Relaxed structures from a DFT study of O on N's site at the threading mixed (a+c) dislocation in AlN (P63mc)

They can include metastable forms and reference structures, such as a clean host or a free molecule. Learned potentials proposed many of the starting structures, and made any amorphous part.

The defect in the perfect supercell (Al336N335O, charge -1), relaxed in r2SCAN:
672
Lattice="17.088 -18.8346 0 20.1949 18.8346 0 0 0 9.9566" pbc="T T T"
Al 17.026 -16.993 0.087
Al 3.162 1.835 0.078
O 1.548 1.076 0.33
N 1.554 -0.943 1.849
N 15.517 -14.323 1.886
N 18.641 -14.347 1.89
N 21.765 -14.324 1.885
N 10.872 -11.658 1.887
N 17.087 -11.653 1.892
N 20.197 -11.654 1.892
N 23.308 -11.65 1.889
N 13.975 -11.65 1.889
N 9.321 -8.97 1.884
N 12.426 -8.966 1.887
N 15.534 -8.966 1.889
N 18.642 -8.965 1.89
N 21.749 -8.966 1.89
N 24.857 -8.965 1.888
N 7.769 -6.281 1.88
N 10.875 -6.278 1.885
N 13.982 -6.277 1.888
N 17.089 -6.276 1.889
N 20.195 -6.276 1.889
N 23.302 -6.277 1.889
N 26.408 -6.278 1.887
N 29.514 -6.28 1.884
N 6.219 -3.591 1.873
N 9.325 -3.589 1.881
N 12.43 -3.588 1.886
N 15.536 -3.587 1.888
N 18.642 -3.587 1.889
N 21.748 -3.587 1.888
N 24.854 -3.587 1.888
N 27.96 -3.588 1.886
N 31.065 -3.59 1.882
N 4.678 -0.892 1.859
N 7.777 -0.898 1.881
N 10.88 -0.898 1.885
N 13.984 -0.897 1.887
N 17.089 -0.897 1.888
N 20.195 -0.897 1.888
N 23.301 -0.897 1.888
N 26.406 -0.897 1.887
N 29.51 -0.898 1.885
N 32.613 -0.899 1.882
N 35.712 -0.891 1.86
N 6.249 1.798 1.883
N 9.335 1.795 1.885
N 12.433 1.794 1.886
N 15.537 1.794 1.887
N 18.642 1.794 1.887
N 21.748 1.794 1.887
N 24.853 1.794 1.887
N 27.956 1.794 1.886
N 31.055 1.794 1.886
N 34.14 1.797 1.884
N 7.774 4.488 1.889
N 10.878 4.485 1.887
N 13.983 4.484 1.886
N 17.089 4.484 1.886
N 20.195 4.484 1.885
N 23.301 4.484 1.885
N 26.407 4.484 1.886
N 29.512 4.485 1.887
N 32.616 4.488 1.89
N 9.323 7.177 1.888
N 12.428 7.175 1.886
N 15.534 7.173 1.885
N 18.641 7.173 1.883
N 21.748 7.174 1.882
N 24.855 7.174 1.883
N 27.961 7.174 1.885
N 10.874 9.866 1.887
N 13.98 9.864 1.884
N 17.086 9.862 1.881
N 20.194 9.863 1.878
N 23.302 9.863 1.878
N 26.41 9.863 1.881
N 18.637 12.549 1.874
N 24.859 12.549 1.874
N 15.532 12.553 1.88
N 21.748 12.551 1.87
N 17.083 15.243 1.873
N 20.188 15.229 1.854
N 23.309 15.228 1.854
N 16.966 -16.974 1.982
N 3.227 1.859 1.975
Al 1.553 0.924 2.304
Al 3.104 -1.796 2.415
Al 20.197 17.039 2.415
Al 13.98 -15.248 2.478
Al 17.066 -15.214 2.51
Al 20.215 -15.216 2.506
Al 12.427 -12.556 2.478
Al 18.641 -12.557 2.48
Al 15.528 -12.547 2.482
Al 21.754 -12.547 2.482
Al 10.874 -9.866 2.476
Al 13.979 -9.862 2.479
Al 17.088 -9.865 2.48
Al 20.195 -9.865 2.48
Al 23.304 -9.863 2.479
Al 26.409 -9.866 2.477
Al 9.32 -7.175 2.472
Al 12.427 -7.174 2.476
Al 15.534 -7.175 2.478
Al 18.642 -7.175 2.479
Al 21.748 -7.175 2.479
Al 24.856 -7.174 2.478
Al 27.963 -7.175 2.475
Al 4.659 -4.485 2.458
Al 7.766 -4.484 2.467
Al 10.874 -4.485 2.473
Al 13.981 -4.485 2.476
Al 17.088 -4.484 2.478
Al 20.195 -4.484 2.478
Al 23.302 -4.484 2.478
Al 26.409 -4.484 2.476
Al 29.516 -4.485 2.473
Al 6.212 -1.794 2.462
Al 9.322 -1.795 2.472
Al 12.428 -1.794 2.475
Al 15.535 -1.794 2.477
Al 18.642 -1.794 2.477
Al 21.748 -1.794 2.477
Al 24.855 -1.794 2.477
Al 27.961 -1.794 2.475
Al 31.068 -1.795 2.473
Al 34.177 -1.794 2.463
Al 4.703 0.893 2.495
Al 7.781 0.895 2.476
Al 10.879 0.896 2.476
Al 13.983 0.897 2.476
Al 17.089 0.897 2.477
Al 20.195 0.897 2.477
Al 23.301 0.897 2.476
Al 26.407 0.897 2.476
Al 29.511 0.896 2.476
Al 32.609 0.895 2.477
Al 35.685 0.894 2.499
Al 6.214 3.586 2.477
Al 9.322 3.586 2.477
Al 12.428 3.587 2.476
Al 15.535 3.588 2.476
Al 18.642 3.588 2.475
Al 21.748 3.588 2.475
Al 24.855 3.588 2.475
Al 27.961 3.587 2.476
Al 31.068 3.587 2.477
Al 7.768 6.278 2.478
Al 10.874 6.278 2.477
Al 13.981 6.278 2.475
Al 17.088 6.279 2.474
Al 20.195 6.279 2.473
Al 23.302 6.279 2.473
Al 26.408 6.279 2.474
Al 29.515 6.278 2.476
Al 12.428 8.969 2.475
Al 15.535 8.969 2.473
Al 18.642 8.97 2.47
Al 21.748 8.971 2.469
Al 24.855 8.97 2.47
Al 27.962 8.969 2.473
Al 13.982 11.659 2.472
Al 17.088 11.66 2.468
Al 20.195 11.663 2.463
Al 23.301 11.663 2.463
Al 26.408 11.659 2.468
Al 15.536 14.35 2.467
Al 18.643 14.35 2.458
Al 21.748 14.357 2.45
N 3.141 -1.812 4.305
N 1.554 0.898 4.272
N 20.161 17.023 4.305
N 13.98 -15.248 4.38
N 17.087 -15.218 4.392
N 20.195 -15.218 4.389
N 12.426 -12.556 4.378
N 15.531 -12.55 4.383
N 21.752 -12.55 4.382
N 18.642 -12.546 4.38
N 10.874 -9.866 4.376
N 13.98 -9.863 4.379
N 17.087 -9.862 4.38
N 20.196 -9.861 4.38
N 23.303 -9.863 4.379
N 26.409 -9.866 4.377
N 9.323 -7.177 4.372
N 12.428 -7.174 4.376
N 15.535 -7.173 4.378
N 18.642 -7.173 4.379
N 21.749 -7.173 4.379
N 24.855 -7.174 4.377
N 27.961 -7.176 4.375
N 4.666 -4.492 4.358
N 7.772 -4.489 4.367
N 10.877 -4.485 4.373
N 13.983 -4.484 4.376
N 17.089 -4.484 4.378
N 20.195 -4.484 4.378
N 23.301 -4.484 4.378
N 26.407 -4.485 4.376
N 29.512 -4.486 4.373
N 6.226 -1.8 4.362
N 9.327 -1.796 4.372
N 12.431 -1.794 4.375
N 15.536 -1.794 4.377
N 18.642 -1.793 4.377
N 21.748 -1.794 4.377
N 24.853 -1.794 4.377
N 27.959 -1.795 4.375
N 31.063 -1.796 4.372
N 34.164 -1.8 4.363
N 4.688 0.882 4.379
N 7.776 0.897 4.377
N 10.879 0.896 4.375
N 13.984 0.897 4.376
N 17.089 0.897 4.376
N 20.195 0.897 4.376
N 23.301 0.897 4.376
N 26.406 0.896 4.376
N 29.51 0.896 4.376
N 32.613 0.896 4.378
N 35.702 0.883 4.382
N 6.215 3.587 4.379
N 9.323 3.588 4.377
N 12.429 3.587 4.376
N 15.535 3.587 4.376
N 18.642 3.587 4.375
N 21.748 3.587 4.375
N 24.854 3.587 4.375
N 27.96 3.587 4.376
N 31.066 3.587 4.377
N 7.769 6.279 4.378
N 10.875 6.278 4.377
N 13.981 6.277 4.375
N 17.088 6.277 4.374
N 20.195 6.277 4.373
N 23.301 6.277 4.373
N 26.408 6.277 4.374
N 29.515 6.278 4.376
N 12.427 8.968 4.375
N 15.533 8.967 4.372
N 18.641 8.967 4.37
N 21.748 8.967 4.369
N 24.855 8.967 4.37
N 27.963 8.967 4.373
N 13.979 11.657 4.372
N 17.085 11.655 4.367
N 20.194 11.656 4.363
N 23.302 11.657 4.363
N 26.411 11.655 4.368
N 15.529 14.346 4.367
N 18.636 14.342 4.358
N 21.748 14.349 4.352
Al 1.554 -0.914 4.812
Al 17.1 -17.053 4.902
Al 4.659 -0.907 4.947
Al 35.732 -0.907 4.948
Al 3.095 1.782 4.899
Al 21.748 12.563 4.948
Al 20.194 15.256 4.939
Al 23.303 15.256 4.939
Al 15.535 -14.351 4.98
Al 21.748 -14.352 4.979
Al 18.642 -14.345 4.981
Al 10.875 -11.661 4.966
Al 13.98 -11.659 4.97
Al 17.088 -11.66 4.97
Al 20.195 -11.66 4.97
Al 23.302 -11.66 4.97
Al 9.321 -8.969 4.963
Al 12.427 -8.969 4.966
Al 15.534 -8.969 4.968
Al 18.641 -8.97 4.969
Al 21.749 -8.969 4.968
Al 24.856 -8.969 4.967
Al 7.767 -6.279 4.958
Al 10.873 -6.278 4.963
Al 13.981 -6.278 4.966
Al 17.088 -6.279 4.968
Al 20.195 -6.279 4.968
Al 23.302 -6.279 4.967
Al 26.409 -6.279 4.966
Al 29.516 -6.279 4.963
Al 6.213 -3.589 4.952
Al 9.32 -3.588 4.96
Al 12.427 -3.588 4.964
Al 15.534 -3.588 4.966
Al 18.641 -3.588 4.967
Al 21.748 -3.588 4.967
Al 24.855 -3.588 4.966
Al 27.963 -3.588 4.964
Al 31.07 -3.588 4.96
Al 7.767 -0.899 4.959
Al 10.874 -0.898 4.963
Al 13.981 -0.897 4.965
Al 17.088 -0.897 4.966
Al 20.195 -0.897 4.966
Al 23.302 -0.897 4.966
Al 26.408 -0.897 4.965
Al 29.515 -0.898 4.964
Al 32.623 -0.899 4.96
Al 6.212 1.788 4.976
Al 9.322 1.792 4.966
Al 12.428 1.793 4.965
Al 15.535 1.794 4.965
Al 18.642 1.794 4.965
Al 21.748 1.794 4.965
Al 24.855 1.794 4.965
Al 27.961 1.793 4.965
Al 31.068 1.792 4.967
Al 34.177 1.788 4.977
Al 7.764 4.481 4.966
Al 10.873 4.483 4.966
Al 13.981 4.484 4.965
Al 17.088 4.485 4.964
Al 20.195 4.485 4.964
Al 23.302 4.485 4.964
Al 26.409 4.485 4.964
Al 29.517 4.483 4.965
Al 32.625 4.481 4.967
Al 9.32 7.173 4.967
Al 12.427 7.174 4.965
Al 15.534 7.175 4.963
Al 18.642 7.176 4.962
Al 21.748 7.177 4.961
Al 24.855 7.176 4.962
Al 27.963 7.175 4.963
Al 10.874 9.865 4.965
Al 13.981 9.865 4.962
Al 17.088 9.866 4.959
Al 20.195 9.869 4.957
Al 23.301 9.869 4.957
Al 26.409 9.866 4.96
Al 15.535 12.556 4.958
Al 18.642 12.558 4.953
Al 24.855 12.558 4.953
Al 17.089 15.245 4.952
N 1.554 -1.015 6.657
N 17.094 -17.049 6.797
N 4.663 -0.903 6.847
N 35.728 -0.903 6.848
N 3.105 1.787 6.792
N 21.748 12.551 6.847
N 20.186 15.234 6.84
N 23.311 15.234 6.84
N 15.536 -14.353 6.878
N 21.747 -14.353 6.876
N 18.642 -14.348 6.877
N 10.874 -11.66 6.866
N 13.981 -11.659 6.869
N 17.089 -11.658 6.87
N 20.194 -11.658 6.87
N 23.302 -11.659 6.869
N 9.322 -8.97 6.863
N 12.428 -8.969 6.866
N 15.535 -8.968 6.868
N 18.642 -8.967 6.869
N 21.749 -8.968 6.868
N 24.855 -8.968 6.867
N 7.77 -6.281 6.858
N 10.876 -6.279 6.863
N 13.982 -6.278 6.866
N 17.089 -6.277 6.867
N 20.195 -6.277 6.868
N 23.302 -6.278 6.867
N 26.408 -6.278 6.865
N 29.514 -6.28 6.863
N 6.219 -3.592 6.851
N 9.324 -3.589 6.86
N 12.43 -3.588 6.864
N 15.536 -3.587 6.866
N 18.642 -3.587 6.867
N 21.748 -3.587 6.867
N 24.854 -3.588 6.866
N 27.96 -3.588 6.864
N 31.066 -3.59 6.86
N 7.771 -0.899 6.858
N 10.877 -0.898 6.863
N 13.983 -0.897 6.865
N 17.089 -0.897 6.866
N 20.195 -0.897 6.866
N 23.301 -0.897 6.866
N 26.407 -0.897 6.865
N 29.513 -0.898 6.863
N 32.619 -0.9 6.859
N 6.211 1.789 6.874
N 9.323 1.793 6.865
N 12.43 1.793 6.865
N 15.536 1.794 6.865
N 18.642 1.794 6.865
N 21.748 1.794 6.865
N 24.854 1.793 6.865
N 27.96 1.793 6.865
N 31.067 1.793 6.866
N 34.18 1.789 6.876
N 7.767 4.483 6.867
N 10.875 4.484 6.866
N 13.982 4.484 6.865
N 17.088 4.484 6.864
N 20.195 4.484 6.864
N 23.301 4.484 6.864
N 26.408 4.484 6.864
N 29.515 4.483 6.865
N 32.623 4.483 6.867
N 9.321 7.175 6.867
N 12.428 7.174 6.865
N 15.534 7.173 6.863
N 18.641 7.173 6.861
N 21.748 7.173 6.861
N 24.855 7.173 6.862
N 27.962 7.173 6.863
N 10.874 9.865 6.865
N 13.98 9.864 6.862
N 17.086 9.862 6.859
N 20.194 9.863 6.857
N 23.302 9.863 6.857
N 26.41 9.862 6.859
N 18.638 12.55 6.852
N 24.859 12.55 6.852
N 15.532 12.554 6.858
N 17.083 15.243 6.852
Al 17.1 -15.287 7.439
Al 20.183 -15.287 7.438
Al 4.658 -4.484 7.438
Al 7.765 -4.484 7.446
Al 3.085 -1.785 7.413
Al 6.206 -1.793 7.44
Al 9.318 -1.794 7.45
Al 34.184 -1.793 7.441
Al 1.557 0.75 7.394
Al 4.62 0.894 7.44
Al 35.771 0.894 7.441
Al 18.642 8.97 7.448
Al 21.748 8.971 7.447
Al 24.855 8.97 7.448
Al 17.089 11.66 7.446
Al 20.196 11.663 7.441
Al 23.301 11.663 7.441
Al 26.408 11.66 7.446
Al 15.537 14.351 7.446
Al 18.643 14.351 7.438
Al 21.748 14.357 7.426
Al 20.218 17.05 7.414
Al 13.987 -15.254 7.459
Al 12.43 -12.56 7.456
Al 15.538 -12.563 7.458
Al 18.642 -12.564 7.461
Al 21.745 -12.563 7.457
Al 10.875 -9.867 7.454
Al 13.982 -9.868 7.456
Al 17.088 -9.869 7.458
Al 20.195 -9.869 7.458
Al 23.301 -9.868 7.457
Al 26.408 -9.867 7.455
Al 9.32 -7.175 7.451
Al 12.427 -7.176 7.454
Al 15.534 -7.176 7.456
Al 18.641 -7.176 7.457
Al 21.748 -7.176 7.457
Al 24.855 -7.176 7.456
Al 27.962 -7.176 7.454
Al 10.873 -4.485 7.452
Al 13.981 -4.485 7.455
Al 17.088 -4.485 7.456
Al 20.195 -4.485 7.456
Al 23.302 -4.485 7.456
Al 26.409 -4.485 7.454
Al 29.517 -4.485 7.452
Al 12.427 -1.794 7.453
Al 15.534 -1.794 7.455
Al 18.641 -1.794 7.456
Al 21.748 -1.794 7.455
Al 24.855 -1.794 7.455
Al 27.963 -1.794 7.453
Al 31.072 -1.794 7.45
Al 7.761 0.893 7.451
Al 10.873 0.896 7.453
Al 13.981 0.897 7.454
Al 17.088 0.897 7.455
Al 20.195 0.897 7.455
Al 23.302 0.897 7.455
Al 26.409 0.897 7.454
Al 29.517 0.896 7.454
Al 32.629 0.893 7.452
Al 6.208 3.58 7.458
Al 9.318 3.585 7.455
Al 12.426 3.587 7.454
Al 15.534 3.588 7.454
Al 18.642 3.588 7.454
Al 21.748 3.588 7.453
Al 24.856 3.588 7.453
Al 27.963 3.587 7.454
Al 31.072 3.585 7.455
Al 7.765 6.274 7.456
Al 10.873 6.277 7.455
Al 13.981 6.278 7.453
Al 17.088 6.279 7.452
Al 20.195 6.279 7.451
Al 23.302 6.279 7.451
Al 26.409 6.279 7.452
Al 29.517 6.277 7.454
Al 12.427 8.968 7.453
Al 15.535 8.969 7.451
Al 27.962 8.968 7.451
Al 13.982 11.659 7.451
N 4.664 -4.489 9.336
N 7.77 -4.486 9.346
N 3.115 -1.795 9.323
N 6.221 -1.793 9.339
N 9.326 -1.795 9.35
N 34.169 -1.793 9.34
N 18.641 8.967 9.348
N 21.748 8.967 9.347
N 24.855 8.967 9.348
N 17.086 11.656 9.346
N 20.194 11.657 9.341
N 23.302 11.657 9.341
N 26.411 11.656 9.346
N 15.532 14.348 9.346
N 18.638 14.346 9.337
N 21.748 14.346 9.326
N 20.187 17.04 9.323
N 17.086 -15.251 9.352
N 20.195 -15.253 9.351
N 13.978 -15.245 9.359
N 12.427 -12.556 9.356
N 18.642 -12.556 9.361
N 21.749 -12.55 9.356
N 15.534 -12.55 9.356
N 10.874 -9.866 9.354
N 13.981 -9.863 9.356
N 17.088 -9.863 9.358
N 20.195 -9.863 9.358
N 23.303 -9.863 9.356
N 26.409 -9.866 9.355
N 9.322 -7.176 9.351
N 12.428 -7.174 9.354
N 15.535 -7.174 9.356
N 18.642 -7.173 9.357
N 21.748 -7.174 9.357
N 24.855 -7.174 9.355
N 27.961 -7.176 9.354
N 10.877 -4.485 9.351
N 13.983 -4.484 9.354
N 17.089 -4.484 9.356
N 20.195 -4.484 9.356
N 23.301 -4.484 9.356
N 26.407 -4.485 9.354
N 29.513 -4.486 9.351
N 12.431 -1.794 9.353
N 15.536 -1.794 9.355
N 18.642 -1.794 9.355
N 21.748 -1.794 9.355
N 24.854 -1.794 9.355
N 27.959 -1.795 9.353
N 31.064 -1.795 9.35
N 4.655 0.907 9.354
N 7.774 0.895 9.35
N 10.879 0.896 9.353
N 13.984 0.897 9.354
N 17.089 0.897 9.354
N 20.195 0.897 9.355
N 23.301 0.897 9.354
N 26.406 0.896 9.354
N 29.511 0.896 9.353
N 32.615 0.895 9.351
N 35.737 0.908 9.355
N 6.217 3.589 9.358
N 9.323 3.588 9.355
N 12.429 3.587 9.354
N 15.535 3.587 9.354
N 18.642 3.587 9.353
N 21.748 3.587 9.353
N 24.854 3.587 9.353
N 27.96 3.587 9.354
N 31.067 3.587 9.355
N 7.768 6.279 9.356
N 10.875 6.278 9.355
N 13.981 6.277 9.353
N 17.088 6.277 9.352
N 20.195 6.277 9.351
N 23.301 6.277 9.351
N 26.408 6.277 9.352
N 29.515 6.278 9.354
N 12.427 8.968 9.353
N 15.533 8.967 9.351
N 27.963 8.967 9.351
N 13.979 11.658 9.35
Al 1.554 -0.756 9.79
Al 18.641 -14.358 9.946
Al 15.533 -14.345 9.944
Al 21.749 -14.347 9.943
Al 10.875 -11.66 9.944
Al 13.981 -11.659 9.946
Al 17.089 -11.661 9.948
Al 20.194 -11.661 9.948
Al 23.301 -11.659 9.946
Al 9.32 -8.969 9.941
Al 12.427 -8.969 9.944
Al 15.535 -8.97 9.946
Al 18.641 -8.969 9.947
Al 21.748 -8.97 9.946
Al 24.855 -8.969 9.945
Al 7.766 -6.277 9.936
Al 10.873 -6.278 9.941
Al 13.981 -6.279 9.944
Al 17.088 -6.279 9.946
Al 20.195 -6.279 9.946
Al 23.302 -6.279 9.945
Al 26.409 -6.278 9.944
Al 29.516 -6.278 9.941
Al 6.209 -3.585 9.929
Al 9.319 -3.588 9.938
Al 12.427 -3.588 9.942
Al 15.534 -3.588 9.944
Al 18.641 -3.588 9.945
Al 21.748 -3.588 9.945
Al 24.855 -3.588 9.944
Al 27.963 -3.588 9.942
Al 31.071 -3.588 9.938
Al 4.655 -0.898 9.92
Al 7.766 -0.899 9.938
Al 10.874 -0.898 9.941
Al 13.981 -0.897 9.943
Al 17.088 -0.897 9.944
Al 20.195 -0.897 9.944
Al 23.302 -0.897 9.944
Al 26.409 -0.897 9.943
Al 29.516 -0.898 9.942
Al 32.623 -0.899 9.938
Al 35.735 -0.897 9.92
Al 6.219 1.791 9.943
Al 9.322 1.792 9.942
Al 12.428 1.793 9.943
Al 15.535 1.794 9.943
Al 18.642 1.794 9.943
Al 21.748 1.794 9.943
Al 24.855 1.794 9.943
Al 27.962 1.793 9.943
Al 31.068 1.792 9.943
Al 34.17 1.791 9.944
Al 7.766 4.483 9.947
Al 10.873 4.483 9.944
Al 13.981 4.484 9.943
Al 17.088 4.485 9.942
Al 20.195 4.485 9.942
Al 23.302 4.485 9.942
Al 26.409 4.485 9.942
Al 29.516 4.484 9.944
Al 32.623 4.483 9.947
Al 9.32 7.174 9.945
Al 12.427 7.175 9.943
Al 15.534 7.175 9.941
Al 18.642 7.176 9.94
Al 21.748 7.177 9.939
Al 24.855 7.176 9.94
Al 27.963 7.175 9.942
Al 10.874 9.865 9.943
Al 13.981 9.866 9.941
Al 17.088 9.867 9.938
Al 20.195 9.869 9.935
Al 23.302 9.869 9.935
Al 26.408 9.867 9.938
Al 15.536 12.558 9.936
Al 18.643 12.56 9.931
Al 21.748 12.563 9.926
Al 24.854 12.56 9.931
Al 17.093 15.249 9.929
Al 20.202 15.259 9.916
Al 23.295 15.258 9.916
